Relaxed structures: Si0.3125Ge0.625Sn0.0625/Si0.3125Ge0.6875 on Ge(001)

Each layer is strained to the substrate's lattice, and an alloy is one quasirandom cell.

A superlattice of the two layers (Ge64Si29Sn3), relaxed in r2SCAN:
96
Lattice="7.9903 0 0 0 7.9903 0 0 0 33.4246" pbc="T T T"
Ge 4.099 0.037 0.569
Si 7.877 0.007 0.679
Ge 3.995 3.951 0.717
Ge 7.985 3.981 0.775
Sn 2.013 0.011 2.061
Ge 5.97 0.035 2.118
Ge 2.011 3.972 2.177
Ge 5.975 3.955 2.185
Ge 5.939 6.013 3.545
Si 5.97 1.97 3.57
Ge 2.053 5.943 3.596
Ge 2.016 2.034 3.65
Si 7.945 1.894 4.894
Ge 7.988 6.088 4.901
Si 4.034 1.979 4.98
Si 3.997 6.005 4.994
Si 3.999 0.001 6.306
Si 7.986 0.023 6.312
Sn 0.009 3.967 6.368
Ge 3.987 3.99 6.355
Ge 2.003 0.036 7.688
Ge 5.988 7.966 7.693
Si 2.093 3.965 7.83
Ge 5.902 4.026 7.833
Si 2.021 1.994 9.132
Ge 5.973 1.983 9.132
Ge 2.018 6 9.131
Si 5.976 6.012 9.13
Ge 0.018 1.985 10.5
Ge 3.978 1.981 10.53
Ge 4.041 6.012 10.538
Ge 7.948 6.009 10.507
Ge 4.078 0.009 11.932
Si 7.907 0.006 11.859
Ge 4.005 3.989 11.949
Ge 7.985 3.993 11.935
Ge 6.041 0.041 13.358
Ge 1.994 4 13.36
Ge 6.002 3.962 13.382
Sn 1.954 7.986 13.368
Si 6.014 1.997 14.788
Ge 5.991 6.002 14.763
Ge 1.982 2.091 14.864
Ge 2.008 5.901 14.864
Si 4.037 2.012 16.121
Si 7.953 2.019 16.189
Si 4.019 5.982 16.152
Ge 7.972 5.974 16.233
Si 0.02 0.042 17.529
Ge 3.976 0.012 17.483
Ge 4.036 3.987 17.503
Si 7.959 3.955 17.554
Si 1.984 0.022 18.862
Ge 6.01 0.015 18.883
Ge 1.983 3.974 18.873
Ge 6.016 3.981 18.944
Ge 1.99 6.026 20.229
Ge 2.021 1.965 20.293
Ge 5.972 1.981 20.343
Ge 6.001 6.01 20.299
Ge 0.011 1.963 21.721
Si 3.986 1.989 21.689
Ge 0.02 6.03 21.688
Ge 3.976 6.003 21.667
Ge 3.984 0.025 23.068
Ge 0.012 4.009 23.078
Ge 3.981 3.971 23.058
Si 0.01 7.979 23.088
Ge 1.969 0.001 24.478
Ge 1.997 3.993 24.504
Ge 5.991 4.021 24.474
Ge 6.019 7.962 24.451
Si 1.961 1.988 25.846
Si 2.016 6.002 25.841
Ge 6.031 1.987 25.856
Si 5.974 6.003 25.851
Si 0.037 1.988 27.227
Ge 3.959 1.983 27.183
Ge 0.01 6.002 27.202
Si 3.986 6.006 27.158
Si 0.019 3.972 28.527
Ge 3.974 4.028 28.531
Si 0.033 0.023 28.578
Ge 3.96 7.955 28.579
Ge 6.02 0.003 29.932
Ge 1.96 4.001 29.945
Ge 6.027 3.991 29.869
Si 1.969 7.984 29.952
Ge 2.005 1.972 31.342
Ge 5.975 2.031 31.314
Ge 1.967 6.019 31.35
Ge 6.017 5.959 31.301
Si 4.01 2.023 32.682
Ge 4.018 5.96 32.699
Ge 7.964 1.987 32.75
Ge 7.958 5.998 32.782
